Relaxed structures from a DFT study of these cases:
- Mo in place of one Si atom in the top plane of the Si-terminated NbSi2(10-12) surface
- Mo in place of one Si atom 0.4 Å below the Si-terminated NbSi2(10-12) surface
- Mo in place of one Si atom 1.9 Å below the Si-terminated NbSi2(10-12) surface
- Mo in place of one Si atom 4.1 Å below the Si-terminated NbSi2(10-12) surface

They can include metastable forms, forms that only their symmetry keeps from distorting, and reference structures, such as a clean host or a free molecule. Many lattices were held, and may come from another functional. Learned potentials proposed many of the starting structures, and made any amorphous part.

A slab (1 Mo, 24 Nb and 51 Si atoms), relaxed in rev-vdW-DF2 with the first 24 atoms held:
76
Lattice="9.6135 0 0 0 10.6258 0 0 0 23.9" pbc="T T F"
Si 1.15 6.619 5.537
Si 5.957 6.619 5.537
Si 3.553 10.208 5.5
Si 8.36 10.208 5.5
Si 2.403 2.51 5.987
Si 7.21 2.51 5.987
Si 3.657 5.579 6.362
Si 8.464 5.579 6.362
Nb 1.202 9.098 6.381
Nb 6.008 9.098 6.381
Nb 0 1.47 6.812
Nb 4.807 1.47 6.812
Nb 1.202 4.468 7.243
Nb 6.008 4.468 7.243
Si 3.657 7.987 7.262
Si 8.464 7.987 7.262
Si 2.403 0.43 7.637
Si 7.21 0.43 7.637
Si 3.553 3.358 8.124
Si 8.36 3.358 8.124
Si 1.15 6.947 8.087
Si 5.957 6.947 8.087
Si 0 9.874 8.573
Si 4.807 9.874 8.573
Si 1.255 2.302 8.927
Si 6.064 2.299 8.922
Nb 3.592 5.833 8.975
Nb 8.4 5.833 8.979
Nb 2.392 8.825 9.421
Nb 7.2 8.823 9.415
Nb 8.409 1.197 9.828
Si 1.242 4.717 9.823
Si 6.053 4.709 9.825
Nb 3.602 1.199 9.852
Si 4.796 7.805 10.217
Si 9.6 7.801 10.217
Si 1.131 0.087 10.737
Si 5.943 0.082 10.732
Si 3.553 3.696 10.677
Si 8.372 3.689 10.686
Si 2.377 6.628 11.148
Si 7.186 6.627 11.151
Nb 6.041 2.567 11.535
Nb 1.205 2.579 11.552
Si 3.65 9.688 11.584
Si 8.452 9.684 11.571
Nb 4.799 5.621 11.962
Nb 9.612 5.613 11.97
Si 8.471 1.453 12.421
Nb 1.167 8.558 12.425
Nb 5.978 8.568 12.429
Si 3.645 1.479 12.455
Si 2.37 4.561 12.775
Si 7.198 4.6 12.764
Si 8.315 7.447 13.286
Si 3.546 7.477 13.27
Si 1.185 0.39 13.369
Si 5.994 0.38 13.398
Si 4.786 3.443 13.574
Si 0.005 3.336 13.784
Nb 3.587 9.949 14.173
Nb 8.388 9.915 14.155
Si 1.156 6.466 14.326
Si 5.969 6.327 14.385
Nb 2.402 2.382 14.516
Nb 7.163 2.429 14.462
Nb 3.574 5.258 14.931
Nb 8.372 5.263 14.937
Si 6.009 8.854 15.039
Si 1.207 8.938 15.064
Si 0.038 1.346 15.311
Si 4.782 1.303 15.491
Si 1.121 4.386 15.725
Si 3.748 7.717 15.679
Si 8.707 7.706 15.684
Mo 5.514 3.628 15.892

A slab (1 Mo, 24 Nb and 51 Si atoms), relaxed in rev-vdW-DF2 with the first 24 atoms held:
76
Lattice="9.6135 0 0 0 10.6258 0 0 0 23.9" pbc="T T F"
Si 1.15 6.619 5.537
Si 5.957 6.619 5.537
Si 3.553 10.208 5.5
Si 8.36 10.208 5.5
Si 2.403 2.51 5.987
Si 7.21 2.51 5.987
Si 3.657 5.579 6.362
Si 8.464 5.579 6.362
Nb 1.202 9.098 6.381
Nb 6.008 9.098 6.381
Nb 0 1.47 6.812
Nb 4.807 1.47 6.812
Nb 1.202 4.468 7.243
Nb 6.008 4.468 7.243
Si 3.657 7.987 7.262
Si 8.464 7.987 7.262
Si 2.403 0.43 7.637
Si 7.21 0.43 7.637
Si 3.553 3.358 8.124
Si 8.36 3.358 8.124
Si 1.15 6.947 8.087
Si 5.957 6.947 8.087
Si 0 9.874 8.573
Si 4.807 9.874 8.573
Si 1.256 2.308 8.915
Si 6.062 2.31 8.926
Nb 3.592 5.841 8.983
Nb 8.404 5.843 8.983
Nb 2.395 8.817 9.412
Nb 7.202 8.82 9.418
Nb 3.6 1.196 9.828
Nb 8.413 1.197 9.823
Si 1.25 4.727 9.825
Si 6.047 4.729 9.826
Si 4.796 7.804 10.234
Si 0.013 7.807 10.274
Si 1.141 0.063 10.717
Si 5.935 0.085 10.718
Si 3.571 3.693 10.678
Si 8.351 3.696 10.672
Si 7.184 6.631 11.152
Si 2.368 6.65 11.182
Nb 1.211 2.575 11.518
Nb 6 2.589 11.54
Si 3.637 9.681 11.571
Si 8.444 9.677 11.571
Nb 4.805 5.606 11.986
Nb 9.608 5.586 11.977
Si 3.689 1.452 12.409
Si 8.447 1.47 12.387
Nb 5.986 8.572 12.434
Nb 1.146 8.588 12.579
Si 2.425 4.534 12.775
Si 7.197 4.553 12.797
Si 5.966 0.413 13.312
Si 1.05 0.508 13.265
Si 3.503 7.466 13.337
Si 8.273 7.454 13.318
Si 9.594 3.346 13.65
Si 4.837 3.311 13.812
Nb 3.582 9.973 14.149
Nb 8.375 10.032 14.134
Si 1.274 6.303 14.229
Si 6.025 6.467 14.3
Nb 2.419 2.287 14.477
Nb 7.275 2.333 14.496
Nb 8.451 5.239 14.943
Nb 3.632 5.253 14.942
Si 6.053 9.102 15.102
Si 4.931 1.297 15.341
Si 9.455 7.891 15.378
Si 1.201 9.955 15.393
Mo 0.103 1.77 15.586
Si 6.026 4.391 15.711
Si 4.123 7.717 15.682
Si 1.215 4.28 15.782

A slab (1 Mo, 24 Nb and 51 Si atoms), relaxed in rev-vdW-DF2 with the first 24 atoms held:
76
Lattice="9.6135 0 0 0 10.6258 0 0 0 23.9" pbc="T T F"
Si 1.15 6.619 5.537
Si 5.957 6.619 5.537
Si 3.553 10.208 5.5
Si 8.36 10.208 5.5
Si 2.403 2.51 5.987
Si 7.21 2.51 5.987
Si 3.657 5.579 6.362
Si 8.464 5.579 6.362
Nb 1.202 9.098 6.381
Nb 6.008 9.098 6.381
Nb 0 1.47 6.812
Nb 4.807 1.47 6.812
Nb 1.202 4.468 7.243
Nb 6.008 4.468 7.243
Si 3.657 7.987 7.262
Si 8.464 7.987 7.262
Si 2.403 0.43 7.637
Si 7.21 0.43 7.637
Si 3.553 3.358 8.124
Si 8.36 3.358 8.124
Si 1.15 6.947 8.087
Si 5.957 6.947 8.087
Si 0 9.874 8.573
Si 4.807 9.874 8.573
Si 1.257 2.31 8.936
Si 6.062 2.305 8.926
Nb 3.598 5.834 8.981
Nb 8.401 5.839 8.97
Nb 2.388 8.827 9.415
Nb 7.201 8.829 9.414
Nb 3.601 1.202 9.828
Si 1.261 4.714 9.827
Si 6.049 4.73 9.822
Nb 8.417 1.206 9.859
Si 0.005 7.823 10.227
Si 4.795 7.804 10.214
Si 1.134 0.082 10.688
Si 5.935 0.093 10.714
Si 3.566 3.69 10.672
Si 8.353 3.708 10.685
Si 7.172 6.638 11.131
Si 2.391 6.652 11.156
Nb 1.221 2.563 11.592
Nb 6.03 2.595 11.556
Si 3.652 9.668 11.555
Si 8.437 9.659 11.582
Nb 9.609 5.654 11.911
Nb 4.805 5.612 11.974
Si 8.363 1.433 12.428
Si 3.728 1.465 12.404
Nb 5.969 8.564 12.417
Nb 1.15 8.537 12.509
Si 2.449 4.563 12.765
Si 7.18 4.606 12.803
Si 1.382 0.377 13.12
Si 5.956 0.383 13.307
Si 8.289 7.438 13.29
Si 3.501 7.458 13.319
Si 0.046 3.767 13.561
Si 4.816 3.352 13.793
Nb 3.605 9.938 14.148
Nb 8.339 9.935 14.126
Si 1.248 6.343 14.242
Si 5.978 6.499 14.316
Nb 2.528 2.334 14.503
Nb 7.134 2.385 14.495
Mo 9.602 1.699 14.701
Nb 3.592 5.269 14.959
Nb 8.408 5.321 14.993
Si 6.019 8.993 15.084
Si 1.169 9.782 15.215
Si 4.94 1.273 15.352
Si 9.277 7.827 15.485
Si 5.974 4.472 15.739
Si 4.023 7.715 15.7
Si 1.171 4.227 15.773

A slab (1 Mo, 24 Nb and 51 Si atoms), relaxed in rev-vdW-DF2 with the first 24 atoms held:
76
Lattice="9.6135 0 0 0 10.6258 0 0 0 23.9" pbc="T T F"
Si 1.15 6.619 5.537
Si 5.957 6.619 5.537
Si 3.553 10.208 5.5
Si 8.36 10.208 5.5
Si 2.403 2.51 5.987
Si 7.21 2.51 5.987
Si 3.657 5.579 6.362
Si 8.464 5.579 6.362
Nb 1.202 9.098 6.381
Nb 6.008 9.098 6.381
Nb 0 1.47 6.812
Nb 4.807 1.47 6.812
Nb 1.202 4.468 7.243
Nb 6.008 4.468 7.243
Si 3.657 7.987 7.262
Si 8.464 7.987 7.262
Si 2.403 0.43 7.637
Si 7.21 0.43 7.637
Si 3.553 3.358 8.124
Si 8.36 3.358 8.124
Si 1.15 6.947 8.087
Si 5.957 6.947 8.087
Si 0 9.874 8.573
Si 4.807 9.874 8.573
Si 1.254 2.305 8.931
Si 6.061 2.302 8.907
Nb 3.592 5.838 8.973
Nb 8.402 5.838 8.986
Nb 2.391 8.823 9.412
Nb 7.201 8.821 9.416
Nb 3.61 1.201 9.828
Nb 8.407 1.201 9.839
Si 1.241 4.721 9.828
Si 6.061 4.717 9.822
Si 9.6 7.809 10.221
Si 4.81 7.805 10.255
Si 1.133 0.098 10.719
Si 5.942 0.065 10.711
Si 3.561 3.68 10.693
Si 8.367 3.695 10.685
Si 2.37 6.621 11.141
Si 7.186 6.638 11.175
Nb 6.025 2.558 11.492
Nb 1.192 2.594 11.554
Si 3.647 9.709 11.554
Si 8.452 9.695 11.568
Nb 4.8 5.61 11.949
Nb 0.001 5.601 11.989
Si 3.686 1.522 12.43
Nb 1.179 8.57 12.408
Si 8.477 1.497 12.461
Nb 5.958 8.571 12.534
Si 2.436 4.536 12.832
Si 7.191 4.521 12.803
Si 5.992 0.502 13.213
Si 1.185 0.409 13.326
Si 3.461 7.447 13.276
Si 8.313 7.473 13.311
Si 0.017 3.361 13.797
Mo 4.829 3.532 13.848
Nb 3.559 9.952 14.107
Nb 8.413 9.952 14.145
Si 6.074 6.339 14.215
Si 1.2 6.486 14.295
Nb 2.447 2.365 14.504
Nb 7.227 2.389 14.584
Nb 8.441 5.31 14.962
Nb 3.612 5.375 15.064
Si 1.257 9.035 15.06
Si 6.052 9.675 15.222
Si 0.047 1.339 15.325
Si 4.84 1.31 15.301
Si 4.498 7.845 15.45
Si 1.186 4.417 15.708
Si 8.905 7.755 15.675
Si 6.083 4.504 15.884

A slab (1 Mo, 24 Nb and 51 Si atoms), relaxed in rev-vdW-DF2 with the first 24 atoms held:
76
Lattice="9.6135 0 0 0 10.6258 0 0 0 23.9" pbc="T T F"
Si 1.15 6.619 5.537
Si 5.957 6.619 5.537
Si 3.553 10.208 5.5
Si 8.36 10.208 5.5
Si 2.403 2.51 5.987
Si 7.21 2.51 5.987
Si 3.657 5.579 6.362
Si 8.464 5.579 6.362
Nb 1.202 9.098 6.381
Nb 6.008 9.098 6.381
Nb 0 1.47 6.812
Nb 4.807 1.47 6.812
Nb 1.202 4.468 7.243
Nb 6.008 4.468 7.243
Si 3.657 7.987 7.262
Si 8.464 7.987 7.262
Si 2.403 0.43 7.637
Si 7.21 0.43 7.637
Si 3.553 3.358 8.124
Si 8.36 3.358 8.124
Si 1.15 6.947 8.087
Si 5.957 6.947 8.087
Si 0 9.874 8.573
Si 4.807 9.874 8.573
Si 1.254 2.306 8.935
Si 6.058 2.299 8.906
Nb 3.591 5.832 8.975
Nb 8.404 5.834 8.983
Nb 2.389 8.825 9.413
Nb 7.2 8.824 9.417
Nb 3.608 1.201 9.826
Nb 8.405 1.202 9.838
Si 1.241 4.721 9.83
Si 6.058 4.712 9.827
Si 4.797 7.802 10.224
Si 9.6 7.807 10.219
Si 1.135 0.103 10.721
Si 5.94 0.077 10.726
Si 3.569 3.676 10.716
Si 8.364 3.695 10.699
Si 2.376 6.625 11.154
Si 7.196 6.626 11.161
Nb 6.039 2.55 11.5
Nb 1.191 2.596 11.559
Si 3.653 9.703 11.564
Si 8.459 9.701 11.565
Nb 0.002 5.606 11.984
Nb 4.8 5.643 11.958
Si 3.684 1.507 12.426
Nb 1.179 8.573 12.406
Nb 5.985 8.573 12.433
Si 8.457 1.504 12.461
Si 2.42 4.557 12.832
Si 7.166 4.564 12.813
Si 1.186 0.4 13.335
Si 6.002 0.428 13.323
Si 3.505 7.465 13.303
Si 8.335 7.475 13.285
Si 9.61 3.374 13.789
Mo 4.817 3.524 13.771
Nb 3.57 9.944 14.134
Nb 8.392 9.942 14.147
Si 1.187 6.485 14.308
Si 5.997 6.464 14.297
Nb 2.433 2.367 14.498
Nb 7.195 2.414 14.574
Nb 8.413 5.329 14.964
Si 1.234 8.993 15.045
Nb 3.585 5.366 15.067
Si 6.046 9.109 15.062
Si 0.012 1.349 15.299
Si 4.844 1.344 15.279
Si 1.149 4.409 15.715
Si 4.063 7.825 15.684
Si 8.821 7.759 15.68
Si 6.03 4.512 15.845

A slab (1 Mo, 24 Nb and 51 Si atoms), relaxed in rev-vdW-DF2 with the first 24 atoms held:
76
Lattice="9.6135 0 0 0 10.6258 0 0 0 23.9" pbc="T T F"
Si 1.15 6.619 5.537
Si 5.957 6.619 5.537
Si 3.553 10.208 5.5
Si 8.36 10.208 5.5
Si 2.403 2.51 5.987
Si 7.21 2.51 5.987
Si 3.657 5.579 6.362
Si 8.464 5.579 6.362
Nb 1.202 9.098 6.381
Nb 6.008 9.098 6.381
Nb 0 1.47 6.812
Nb 4.807 1.47 6.812
Nb 1.202 4.468 7.243
Nb 6.008 4.468 7.243
Si 3.657 7.987 7.262
Si 8.464 7.987 7.262
Si 2.403 0.43 7.637
Si 7.21 0.43 7.637
Si 3.553 3.358 8.124
Si 8.36 3.358 8.124
Si 1.15 6.947 8.087
Si 5.957 6.947 8.087
Si 0 9.874 8.573
Si 4.807 9.874 8.573
Si 1.254 2.307 8.934
Si 6.056 2.305 8.935
Nb 3.591 5.834 8.974
Nb 8.395 5.834 8.969
Nb 2.387 8.84 9.415
Nb 7.188 8.814 9.361
Nb 3.601 1.198 9.839
Si 1.236 4.723 9.824
Si 6.044 4.727 9.827
Nb 8.397 1.216 9.852
Si 4.785 7.808 10.216
Si 9.571 7.843 10.216
Si 1.091 0.099 10.729
Si 5.974 0.091 10.735
Si 3.55 3.699 10.695
Si 8.353 3.704 10.703
Si 2.373 6.624 11.143
Si 7.196 6.649 11.136
Nb 1.203 2.6 11.556
Nb 6.003 2.607 11.557
Si 3.638 9.705 11.565
Mo 8.315 9.675 11.767
Nb 4.794 5.615 11.979
Nb 9.609 5.612 11.977
Si 3.667 1.485 12.447
Nb 1.149 8.561 12.415
Nb 5.952 8.561 12.433
Si 8.438 1.533 12.485
Si 2.39 4.571 12.798
Si 7.182 4.574 12.808
Si 3.497 7.469 13.296
Si 8.319 7.496 13.298
Si 1.164 0.396 13.395
Si 6.035 0.423 13.385
Si 4.798 3.366 13.799
Si 9.61 3.381 13.787
Nb 3.578 9.955 14.145
Si 1.182 6.499 14.314
Si 5.972 6.51 14.331
Nb 8.386 9.991 14.346
Nb 2.401 2.382 14.503
Nb 7.194 2.421 14.559
Nb 3.587 5.328 14.95
Nb 8.407 5.347 14.934
Si 1.239 8.972 15.074
Si 5.984 8.985 15.085
Si 0.053 1.429 15.335
Si 4.85 1.372 15.319
Si 1.174 4.418 15.688
Si 5.962 4.442 15.704
Si 3.918 7.766 15.694
Si 8.742 7.758 15.708
